Relaxed point defects in Ge3N4 (P31c)

Each is one defect in a periodic cell, named by the atoms that it adds and removes. Nearby atoms may have rearranged, and its site needn't be the most stable one. Unless it was free, the lattice is the bulk crystal's, which may come from another functional.

Pd in place of one Ge atom (Ge35N48Pd, charge -3, atomic moments summing to 0.9 μB), loosely relaxed in r2SCAN:
84
Lattice="4.1073 -7.114 5.9397 -8.2146 0 5.9397 -4.1073 -7.114 -5.9397" pbc="T T T"
Ge -5.793 -7.482 -4.187
N -3.956 -7.256 -4.187
N -2.735 -9.42 -2.679
N -2.828 -4.777 -2.709
N -6.813 -7.288 -2.63
N -1.608 -11.879 -1.432
N -9.353 -6.826 -1.377
N -1.126 -6.747 -1.373
N -5.977 -4.611 -1.404
N -1.21 -2.776 -1.355
N -5.24 -9.886 -1.332
Ge -5.875 -6.442 -1.268
Ge -3.703 -8.847 -1.213
N -4.14 -7.037 -1.244
Ge -2.732 -5.854 -1.207
Ge -6.492 -10.155 -0.018
Ge -0.423 -7.821 -0.007
Ge -8.434 -7.705 -0.049
Ge -5.573 -3.471 -0.046
Ge -2.438 -2.942 0.025
N -2.593 -8.987 0.179
N -6.726 -7.067 0.247
N -2.799 -4.767 0.268
Pd -1.645 -10.787 0.517
N -5.855 -9.528 1.605
N -9.251 -7.515 1.597
N -1.155 -7.308 1.631
N -5.351 -4.32 1.586
N -1.755 -2.337 1.627
Ge -5.844 -7.679 1.745
Ge 0.395 -12.554 1.755
N -1.419 -12.469 1.793
Ge -10.842 -8.437 1.753
Ge -2.74 -8.222 1.806
N -4.143 -7.019 1.844
Ge -3.763 -5.236 1.764
N -4.11 -11.853 2.574
N -8.232 -4.752 2.552
N 0.036 -4.707 2.577
Ge -2.376 -11.143 2.785
Ge -6.563 -4.072 2.937
Ge -9.644 -3.617 2.949
Ge -1.377 -3.567 2.939
Ge -4.359 -13.639 2.964
Ge -5.509 -10.739 2.972
Ge -8.48 -6.543 2.956
Ge -0.234 -6.485 2.954
Ge 1.741 -4.096 3.034
N -6.873 -11.969 3.228
N -2.88 -9.345 3.24
N 1.429 -7.23 3.216
N -6.751 -7.114 3.225
N -2.786 -4.768 3.243
N -6.903 -2.281 3.226
N -5.861 -4.693 4.532
N -5.379 -9.857 4.588
N -1.122 -6.763 4.57
Ge -6.85 -13.024 4.745
Ge -3.816 -8.904 4.746
Ge -5.895 -6.528 4.747
Ge 2.375 -6.535 4.662
Ge -2.736 -5.889 4.718
Ge -7.858 -1.823 4.742
N -4.139 -7.087 4.797
N -0.041 -9.488 5.516
N -4.059 -2.381 5.503
N -8.276 -9.559 5.572
Ge -6.62 -10.175 5.943
Ge -0.272 -7.703 5.907
Ge -5.473 -3.514 5.888
N 1.508 -7.31 6.084
N -2.818 -9.362 6.208
N -6.831 -7.132 6.183
N -2.788 -4.827 6.208
N -6.85 -2.343 6.168
N -6.768 -12.003 6.262
N -5.822 -9.556 7.513
N -1.127 -7.411 7.531
N -5.32 -4.357 7.517
Ge -2.737 -8.296 7.703
Ge -5.889 -7.723 7.651
N -4.139 -7.106 7.728
Ge -3.768 -5.305 7.712
N -4.095 -7.151 10.686

Pd in place of one Ge atom (Ge35N48Pd, charge -1, atomic moments summing to 0.9 μB), loosely relaxed in r2SCAN:
84
Lattice="4.1073 -7.114 5.9397 -8.2146 0 5.9397 -4.1073 -7.114 -5.9397" pbc="T T T"
N -4.099 -7.152 -4.154
N -2.788 -9.41 -2.723
N -6.788 -7.194 -2.652
N -2.824 -4.804 -2.714
N -1.867 -11.863 -1.398
N -1.088 -6.653 -1.366
N -1.225 -2.774 -1.366
N -5.277 -9.881 -1.343
N -9.361 -6.717 -1.306
N -5.933 -4.703 -1.329
Ge -3.665 -8.958 -1.171
N -4.092 -7.135 -1.19
Ge -5.839 -6.54 -1.202
Ge -2.739 -5.885 -1.208
Ge -6.524 -10.143 -0.02
Ge -8.471 -7.679 0.001
Ge -0.259 -7.623 -0.047
Ge -5.541 -3.506 -0.001
Ge -2.444 -3.021 0.002
Pd -1.009 -10.628 0.092
N -2.604 -9.341 0.243
N -6.733 -7.112 0.285
N -2.82 -4.819 0.269
N -5.879 -9.541 1.61
N -9.342 -7.396 1.606
N -1.084 -7.408 1.599
N -5.332 -4.367 1.62
N -1.769 -2.436 1.62
N -1.479 -11.906 1.653
Ge -2.669 -8.328 1.745
Ge 0.24 -12.45 1.831
Ge -10.929 -8.332 1.768
Ge -5.821 -7.708 1.771
N -4.081 -7.122 1.794
Ge -3.754 -5.31 1.776
Ge -1.749 -0.59 1.784
N -8.231 -4.713 2.512
N 0.007 -4.748 2.518
N -4.164 -11.864 2.585
Ge -8.46 -6.497 2.947
Ge -6.557 -4.058 2.948
Ge -9.657 -3.613 2.938
Ge -4.386 -13.637 2.991
Ge -2.482 -11.221 2.971
Ge -5.556 -10.747 2.959
Ge -0.237 -6.521 2.959
Ge 1.687 -4.083 2.964
Ge -1.386 -3.628 2.964
N -6.945 -11.927 3.239
N -2.738 -9.399 3.233
N -6.716 -7.054 3.222
N -2.784 -4.82 3.247
N -6.908 -2.265 3.237
N 1.445 -7.21 3.255
N -5.252 -9.913 4.575
N -1.108 -6.798 4.577
N -5.874 -4.655 4.557
Ge -6.905 -12.984 4.743
Ge -3.719 -8.911 4.714
Ge -5.827 -6.485 4.737
Ge 2.336 -6.524 4.731
Ge -2.704 -5.903 4.734
Ge -7.883 -1.801 4.734
N -4.095 -7.109 4.752
N -8.081 -9.253 5.151
N -0.025 -9.504 5.54
N -4.095 -2.346 5.527
Ge -6.549 -10.023 5.86
Ge -0.268 -7.719 5.936
Ge -5.519 -3.463 5.91
N -7.257 -11.774 6.135
N -2.785 -9.38 6.211
N 1.485 -7.243 6.178
N -6.727 -7.03 6.224
N -2.792 -4.822 6.204
N -6.883 -2.259 6.188
N -5.897 -9.527 7.518
N -5.332 -4.345 7.514
N -1.12 -7.427 7.56
Ge -2.728 -8.304 7.705
Ge -5.852 -7.69 7.702
N -4.112 -7.1 7.723
Ge -3.779 -5.294 7.691
N -4.128 -7.12 10.694

Pd in place of one Ge atom (Ge35N48Pd, charge +1, atomic moments summing to 0.8 μB), loosely relaxed in r2SCAN:
84
Lattice="4.1073 -7.114 5.9397 -8.2146 0 5.9397 -4.1073 -7.114 -5.9397" pbc="T T T"
N -4.116 -7.152 -4.148
N -2.755 -9.402 -2.702
N -6.759 -7.143 -2.669
N -2.803 -4.825 -2.725
N -1.903 -11.885 -1.357
N -1.105 -6.716 -1.378
N -5.882 -4.698 -1.36
N -1.228 -2.759 -1.356
N -5.299 -9.878 -1.349
N -9.336 -6.715 -1.31
Ge -3.7 -8.956 -1.188
N -4.097 -7.144 -1.19
Ge -5.838 -6.537 -1.188
Ge -2.744 -5.905 -1.214
Pd -1.077 -10.672 -0.041
Ge -6.536 -10.149 -0.016
Ge -8.47 -7.682 0.007
Ge -0.263 -7.506 0.024
Ge -5.525 -3.499 -0.004
Ge -2.439 -3.052 0.004
N -2.634 -9.384 0.236
N -6.737 -7.104 0.294
N -2.802 -4.845 0.264
N -1.373 -11.694 1.626
N -5.865 -9.551 1.601
N -9.363 -7.367 1.596
N -1.106 -7.389 1.637
N -5.328 -4.387 1.605
N -1.77 -2.459 1.619
Ge -2.677 -8.338 1.749
Ge 0.299 -12.474 1.808
Ge -10.927 -8.331 1.769
Ge -5.827 -7.723 1.774
N -4.085 -7.142 1.781
Ge -3.752 -5.329 1.769
Ge -1.751 -0.634 1.798
N -8.21 -4.727 2.537
N -4.151 -11.872 2.569
N -0.006 -4.754 2.557
Ge -5.553 -10.755 2.944
Ge -8.452 -6.509 2.945
Ge 1.659 -4.076 2.949
Ge -4.375 -13.649 2.985
Ge -2.503 -11.199 2.992
Ge -0.252 -6.523 3.007
Ge -6.532 -4.061 2.95
Ge -9.627 -3.628 2.97
Ge -1.418 -3.642 2.975
N -6.954 -11.917 3.242
N -2.752 -9.395 3.239
N -2.793 -4.844 3.247
N -6.894 -2.276 3.245
N 1.461 -7.166 3.26
N -6.736 -7.134 3.253
N -5.278 -9.899 4.566
N -1.117 -6.809 4.605
N -5.873 -4.668 4.565
Ge -6.879 -13.016 4.71
Ge -3.723 -8.907 4.727
Ge -5.825 -6.493 4.729
Ge -2.714 -5.911 4.745
Ge -7.863 -1.827 4.745
N -4.102 -7.116 4.758
Ge 2.362 -6.587 4.757
N -0.004 -9.496 5.549
N -8.108 -9.277 5.521
N -4.107 -2.351 5.548
Ge -6.465 -10.088 5.919
Ge -5.521 -3.48 5.926
Ge -0.263 -7.717 5.958
N -7.28 -11.795 6.09
N -2.79 -9.398 6.215
N 1.475 -7.16 6.234
N -6.716 -7.033 6.237
N -2.804 -4.825 6.206
N -6.895 -2.287 6.215
N -5.34 -4.368 7.54
N -5.872 -9.538 7.555
N -1.12 -7.437 7.571
Ge -2.723 -8.319 7.711
Ge -5.837 -7.694 7.717
N -4.104 -7.111 7.736
Ge -3.775 -5.307 7.691
N -4.108 -7.14 10.707

Sc in place of one Ge atom (Ge35N48Sc, charge -1), loosely relaxed in r2SCAN:
84
Lattice="4.1073 -7.114 5.9397 -8.2146 0 5.9397 -4.1073 -7.114 -5.9397" pbc="T T T"
N -4.092 -7.14 -4.15
N -2.8 -9.428 -2.689
N -6.746 -7.134 -2.674
N -2.764 -4.84 -2.694
N -1.718 -11.958 -1.579
N -5.332 -9.873 -1.369
N -1.21 -2.787 -1.35
N -9.334 -6.759 -1.332
N -1.1 -6.756 -1.348
N -5.964 -4.669 -1.288
Ge -3.766 -8.912 -1.182
N -4.112 -7.093 -1.204
Ge -5.847 -6.497 -1.187
Ge -2.713 -5.903 -1.188
Sc -1.317 -10.666 -0.087
Ge -6.539 -10.152 -0.012
Ge -8.464 -7.685 0
Ge -0.215 -7.641 0.003
Ge -5.535 -3.468 0.016
Ge -2.438 -3.044 -0.001
N -2.855 -9.37 0.292
N -6.733 -7.11 0.292
N -2.809 -4.83 0.285
N -5.915 -9.549 1.625
N -9.322 -7.437 1.622
N -1.145 -7.403 1.59
N -5.324 -4.342 1.622
N -1.769 -2.437 1.613
N -1.249 -11.572 1.732
Ge -2.737 -8.316 1.749
Ge 0.316 -12.438 1.816
Ge -10.924 -8.338 1.787
Ge -5.846 -7.717 1.79
N -4.124 -7.1 1.827
Ge -3.77 -5.307 1.785
Ge -1.732 -0.595 1.777
N -0.029 -4.78 2.524
N -4.106 -11.853 2.56
N -8.208 -4.746 2.55
Ge 1.648 -4.111 2.895
Ge -4.36 -13.626 2.982
Ge -2.44 -11.176 3.001
Ge -5.524 -10.757 2.96
Ge -0.266 -6.566 2.96
Ge -8.464 -6.527 2.975
Ge -6.544 -4.063 2.953
Ge -9.623 -3.63 2.954
Ge -1.419 -3.644 2.96
N -6.892 -11.964 3.236
N -6.896 -2.275 3.247
N -2.763 -9.367 3.256
N 1.391 -7.333 3.26
N -6.732 -7.103 3.266
N -2.807 -4.827 3.259
N -5.262 -9.929 4.587
N -1.111 -6.788 4.593
N -5.858 -4.661 4.553
Ge -6.868 -13.026 4.743
Ge -3.743 -8.913 4.74
Ge 2.346 -6.605 4.67
Ge -2.718 -5.91 4.749
N -4.11 -7.111 4.787
Ge -5.837 -6.487 4.76
Ge -7.864 -1.825 4.751
N -8.064 -9.324 5.433
N -4.092 -2.345 5.503
N -0.003 -9.484 5.55
Ge -6.523 -10.129 5.912
Ge -0.255 -7.698 5.947
Ge -5.504 -3.46 5.894
N -7.061 -11.9 6.176
N -2.778 -9.352 6.227
N 1.483 -7.134 6.206
N -2.796 -4.829 6.217
N -6.887 -2.286 6.216
N -6.734 -6.943 6.287
N -5.799 -9.558 7.516
N -5.317 -4.317 7.501
N -1.109 -7.423 7.569
Ge -2.726 -8.289 7.728
Ge -5.852 -7.725 7.702
Ge -3.781 -5.289 7.715
N -4.123 -7.095 7.759
N -4.113 -7.156 10.7

Sc in place of one Ge atom (Ge35N48Sc, charge +1, atomic moments summing to 1.4 μB), loosely relaxed in r2SCAN:
84
Lattice="4.1073 -7.114 5.9397 -8.2146 0 5.9397 -4.1073 -7.114 -5.9397" pbc="T T T"
N -4.095 -7.141 -4.166
N -2.782 -9.434 -2.687
N -6.746 -7.127 -2.676
N -2.756 -4.848 -2.694
N -5.335 -9.878 -1.375
N -1.107 -6.773 -1.366
N -4.118 -7.098 -1.255
N -9.333 -6.761 -1.338
N -5.952 -4.668 -1.293
N -1.22 -2.772 -1.348
Ge -3.774 -8.929 -1.196
Ge -5.864 -6.489 -1.185
Ge -2.713 -5.902 -1.188
Sc -1.367 -10.7 -0.105
Ge -6.539 -10.15 -0.016
Ge -8.463 -7.688 -0.005
Ge -0.213 -7.546 0.021
Ge -5.538 -3.469 0.015
Ge -2.445 -3.049 0.001
N -2.837 -9.341 0.272
N -6.733 -7.11 0.295
N -2.801 -4.843 0.287
N -5.899 -9.55 1.614
N -9.325 -7.421 1.613
N -1.125 -7.434 1.607
N -5.329 -4.345 1.618
N -1.765 -2.444 1.61
N -1.239 -11.542 1.731
Ge -2.74 -8.324 1.749
Ge 0.313 -12.421 1.826
Ge -10.903 -8.348 1.788
Ge -5.855 -7.726 1.791
N -4.125 -7.096 1.812
Ge -3.775 -5.293 1.789
Ge -1.754 -0.613 1.781
N -0.04 -4.788 2.517
N -4.1 -11.857 2.564
N -8.204 -4.738 2.551
Ge -5.515 -10.76 2.939
Ge -6.539 -4.055 2.95
Ge 1.632 -4.125 2.873
Ge -4.361 -13.629 2.975
Ge -2.439 -11.179 3.007
Ge -0.262 -6.564 2.98
Ge -8.461 -6.516 2.958
Ge -9.617 -3.633 2.972
Ge -1.426 -3.649 2.957
N -6.902 -11.942 3.246
N -2.778 -9.371 3.249
N 1.394 -7.333 3.259
N -6.744 -7.133 3.281
N -2.805 -4.839 3.261
N -6.903 -2.271 3.25
N 2.384 -4.85 4.349
N -5.86 -4.654 4.549
N -5.283 -9.896 4.561
N -1.118 -6.804 4.595
Ge -6.849 -13.019 4.736
Ge -3.738 -8.91 4.739
Ge 2.331 -6.615 4.673
N -4.107 -7.105 4.792
Ge -5.835 -6.469 4.752
Ge -2.706 -5.901 4.759
Ge -7.86 -1.845 4.759
N -8.043 -9.304 5.52
N -4.092 -2.344 5.508
N -0.006 -9.489 5.553
Ge -6.448 -10.169 5.928
Ge -0.257 -7.706 5.948
Ge -5.496 -3.462 5.892
N -7.075 -11.896 6.172
N -2.792 -9.36 6.23
N 1.481 -7.128 6.211
N -2.792 -4.826 6.226
N -6.886 -2.291 6.225
N -6.715 -6.939 6.283
N -5.825 -9.558 7.531
N -5.325 -4.329 7.496
N -1.112 -7.418 7.563
Ge -2.711 -8.297 7.73
Ge -5.855 -7.72 7.707
Ge -3.779 -5.276 7.718
N -4.118 -7.096 7.783
N -4.111 -7.154 10.715

Sc in place of one Ge atom (Ge35N48Sc, charge +3), loosely relaxed in r2SCAN:
84
Lattice="4.1073 -7.114 5.9397 -8.2146 0 5.9397 -4.1073 -7.114 -5.9397" pbc="T T T"
N -4.096 -7.115 -4.123
N -2.817 -9.425 -2.778
N -6.717 -7.15 -2.693
N -2.887 -4.786 -2.631
N -1.734 -11.867 -1.482
N -9.269 -6.774 -1.356
N -1.063 -6.511 -1.38
N -5.901 -4.686 -1.405
N -5.282 -9.983 -1.275
Ge -3.808 -8.957 -1.341
N -4.108 -7.158 -1.184
Ge -5.865 -6.515 -1.197
Ge -2.8 -5.867 -1.169
N -1.202 -2.815 -1.222
N -1.275 -8.847 -0.476
Sc -0.486 -10.808 -0.385
Ge -8.456 -7.767 -0.031
Ge -5.54 -3.504 -0.037
Ge -6.528 -10.207 0.065
N -2.436 -8.995 0.061
Ge -0.313 -7.249 0.122
Ge -2.47 -3.056 0.089
N -6.743 -7.143 0.271
N -2.84 -4.849 0.332
N -1.146 -11.396 1.496
N -9.335 -7.433 1.573
N -5.401 -4.397 1.58
N -5.833 -9.577 1.67
Ge -10.933 -8.317 1.726
N -1.168 -7.209 1.7
N -1.773 -2.451 1.674
Ge 0.331 -12.426 1.816
Ge -2.686 -8.182 1.838
Ge -5.859 -7.74 1.766
N -4.144 -7.102 1.797
Ge -3.816 -5.295 1.827
Ge -1.718 -0.618 1.771
N -8.366 -4.65 2.298
N -4.088 -11.897 2.518
N -0.025 -4.771 2.592
Ge -2.382 -11.212 2.846
Ge -4.322 -13.678 2.945
Ge -8.488 -6.482 2.865
Ge -6.609 -4.051 2.898
Ge 1.651 -4.107 2.9
Ge -5.502 -10.82 2.996
Ge -1.447 -3.671 3.002
Ge -0.235 -6.517 3.095
Ge -9.75 -3.577 3.13
N -2.77 -9.409 3.157
N -6.792 -7.107 3.209
N -6.957 -2.286 3.227
N -7.005 -11.883 3.333
N 1.439 -7.267 3.256
N -2.86 -4.814 3.31
N -6.045 -4.699 4.541
N -1.161 -6.853 4.635
Ge -6.799 -13.111 4.724
N -5.21 -10.006 4.676
Ge -3.704 -8.9 4.671
N -4.134 -7.122 4.734
Ge 2.358 -6.562 4.709
Ge -5.872 -6.527 4.695
Ge -2.736 -5.915 4.785
Ge -7.872 -1.821 4.753
N -4.08 -2.432 5.535
N -0.017 -9.497 5.566
Ge -5.539 -3.513 5.881
Ge -0.245 -7.714 5.971
N -6.847 -11.949 6.209
N -2.893 -9.478 6.228
N -6.744 -7.213 6.164
N 1.488 -7.14 6.214
N -6.849 -2.258 6.174
Ge -5.355 -10.783 6.336
N -2.77 -4.879 6.285
N -5.376 -4.42 7.477
N -5.915 -9.608 7.614
N -1.122 -7.469 7.571
Ge -2.737 -8.319 7.703
Ge -5.859 -7.765 7.692
N -4.136 -7.132 7.725
Ge -3.803 -5.324 7.738
N -4.11 -7.141 10.727

Sc in place of one Ge atom (Ge35N48Sc, atomic moments summing to 0.7 μB), loosely relaxed in r2SCAN:
84
Lattice="4.1073 -7.114 5.9397 -8.2146 0 5.9397 -4.1073 -7.114 -5.9397" pbc="T T T"
N -4.11 -7.128 -4.079
N -2.752 -9.386 -2.703
N -6.729 -7.124 -2.688
N -2.788 -4.866 -2.684
N -1.663 -11.815 -1.41
N -5.377 -9.817 -1.406
N -9.344 -6.814 -1.38
N -1.113 -6.793 -1.351
N -1.235 -2.758 -1.36
N -5.818 -4.725 -1.34
Ge -3.745 -8.989 -1.208
Ge -5.838 -6.543 -1.18
Ge -2.713 -5.919 -1.165
N -4.091 -7.16 -1.042
Ge -1.413 -10.632 -0.022
Ge -6.542 -10.16 -0.027
Ge -8.504 -7.709 -0.021
Ge -0.208 -7.69 -0.013
Ge -5.547 -3.443 -0.045
Ge -2.463 -3.03 -0.023
N -2.852 -9.572 0.226
N -6.792 -7.1 0.268
N -2.821 -4.816 0.281
N -1.223 -11.503 1.612
N -5.86 -9.547 1.594
N -9.348 -7.416 1.596
N -1.007 -7.352 1.574
N -5.335 -4.199 1.624
N -1.783 -2.432 1.587
Ge 0.343 -12.434 1.779
Ge -10.933 -8.324 1.766
Sc -2.738 -8.332 1.8
Ge -5.953 -7.713 1.773
N -4.283 -6.962 1.819
Ge -3.822 -5.192 1.782
Ge -1.741 -0.606 1.77
N -4.101 -11.867 2.589
N -8.227 -4.735 2.564
N 0.029 -4.705 2.595
Ge -0.193 -6.505 2.929
Ge -1.416 -3.622 2.939
Ge -4.351 -13.647 2.965
Ge -2.416 -11.222 2.998
Ge -5.521 -10.75 2.959
Ge -8.509 -6.513 2.963
Ge 1.71 -4.063 2.961
Ge -6.571 -4.032 2.957
Ge -9.652 -3.635 2.966
N -6.895 -11.958 3.229
N 1.523 -7.113 3.233
N -2.796 -4.811 3.238
N -6.805 -7.15 3.27
N -6.906 -2.252 3.273
N -2.712 -9.486 3.419
N -5.877 -4.678 4.55
N -5.367 -9.867 4.577
N -4.086 -7.13 4.612
N -1.07 -6.759 4.556
Ge -6.827 -13.024 4.735
Ge -5.836 -6.508 4.7
Ge 2.395 -6.513 4.732
Ge -2.684 -5.909 4.709
Ge -3.777 -8.977 4.777
Ge -7.885 -1.811 4.756
N -8.223 -9.489 5.538
N -0.013 -9.457 5.495
N -4.116 -2.378 5.546
Ge -6.566 -10.168 5.936
Ge -0.24 -7.676 5.912
Ge -5.535 -3.492 5.918
N -6.893 -11.967 6.222
N -6.667 -7.146 6.175
N 1.49 -7.098 6.21
N -2.784 -4.844 6.192
N -6.91 -2.294 6.218
N -2.835 -9.402 6.27
N -5.891 -9.561 7.55
N -1.089 -7.433 7.541
N -5.327 -4.374 7.524
Ge -2.69 -8.309 7.734
Ge -5.819 -7.729 7.697
N -4.084 -7.113 7.665
Ge -3.754 -5.306 7.693
N -4.095 -7.123 10.72

Sc in place of one Ge atom (Ge35N48Sc, charge +2, atomic moments summing to 0.8 μB), loosely relaxed in r2SCAN:
84
Lattice="4.1073 -7.114 5.9397 -8.2146 0 5.9397 -4.1073 -7.114 -5.9397" pbc="T T T"
N -4.091 -7.128 -4.144
N -2.822 -9.428 -2.769
N -6.721 -7.147 -2.695
N -2.91 -4.761 -2.623
N -1.729 -11.9 -1.508
N -1.014 -6.358 -1.371
N -5.925 -4.688 -1.382
N -5.257 -9.952 -1.264
Ge -3.743 -8.942 -1.278
N -9.277 -6.774 -1.349
N -4.095 -7.139 -1.185
Ge -5.845 -6.52 -1.204
Ge -2.782 -5.855 -1.166
N -1.208 -2.804 -1.223
N -1.192 -8.896 -0.469
Sc -0.569 -10.827 -0.309
Ge -8.452 -7.763 -0.024
Ge -5.537 -3.508 -0.027
Ge -6.514 -10.201 0.061
N -2.414 -9.099 0.092
Ge -0.345 -7.293 0.063
Ge -2.471 -3.05 0.097
N -6.734 -7.151 0.262
N -2.866 -4.831 0.331
N -1.178 -11.47 1.542
N -9.334 -7.432 1.581
N -5.397 -4.402 1.589
N -5.841 -9.574 1.68
Ge -10.931 -8.328 1.738
N -1.188 -7.19 1.665
N -1.77 -2.443 1.678
Ge 0.33 -12.444 1.832
Ge -2.675 -8.223 1.786
Ge -5.85 -7.733 1.764
N -4.13 -7.115 1.808
Ge -3.806 -5.305 1.831
Ge -1.718 -0.609 1.766
N -8.378 -4.633 2.258
N -4.094 -11.894 2.525
N -0.025 -4.763 2.592
Ge -2.394 -11.211 2.874
Ge -8.496 -6.461 2.871
Ge -6.613 -4.051 2.893
Ge 1.655 -4.107 2.908
Ge -4.329 -13.672 2.95
Ge -5.506 -10.819 3.003
Ge -1.43 -3.65 3.019
Ge -0.249 -6.518 3.06
Ge -9.76 -3.572 3.131
N -2.76 -9.402 3.162
N 1.419 -7.287 3.237
N -6.791 -7.079 3.193
N -6.953 -2.284 3.228
N -6.986 -11.908 3.314
N -2.854 -4.797 3.311
N -6.038 -4.692 4.536
N -1.16 -6.846 4.62
Ge -6.812 -13.105 4.727
N -5.198 -10.015 4.683
Ge -3.698 -8.898 4.67
N -4.139 -7.118 4.738
Ge 2.35 -6.579 4.683
Ge -5.881 -6.523 4.696
Ge -2.738 -5.912 4.776
Ge -7.87 -1.824 4.755
N -4.073 -2.428 5.538
N -0.02 -9.492 5.575
Ge -5.534 -3.511 5.879
Ge -0.252 -7.707 5.964
N -6.763 -7.212 6.149
N -6.862 -11.95 6.216
N -2.885 -9.47 6.231
N 1.488 -7.152 6.2
N -6.843 -2.259 6.176
Ge -5.357 -10.797 6.345
N -2.772 -4.874 6.276
N -5.375 -4.417 7.474
N -5.915 -9.608 7.611
N -1.128 -7.459 7.569
Ge -2.745 -8.313 7.703
Ge -5.878 -7.767 7.667
N -4.149 -7.132 7.715
Ge -3.805 -5.326 7.732
N -4.113 -7.149 10.708
